Relaxed crystal structures

Sc2BiSe (P63/mmc), relaxed in r2SCAN:
{"group": "P6_3/mmc", "cell": {"a": 4.03, "c": 13.647}, "sites": [["Sc", "4f", "1/3", "2/3", 0.1306], ["Bi", "2a", 0, 0, 0], ["Se", "2d", "1/3", "2/3", 0.75]]}

Sc7Rh2Se2 (Imm2), relaxed in r2SCAN:
{"group": "Imm2", "cell": {"a": 3.655, "b": 14.118, "c": 8.634}, "sites": [["Sc", "2a", 0, 0, 0], ["Sc", "4d", 0, 0.1235, 0.4091], ["Sc", "4d", 0, 0.3182, 0.6261], ["Sc", "4d", 0, 0.3607, 0.2552], ["Rh", "4d", 0, 0.2383, 0.9331], ["Se", "2a", 0, 0, 0.6584], ["Se", "2b", 0, 0.5, 0.7557]]}
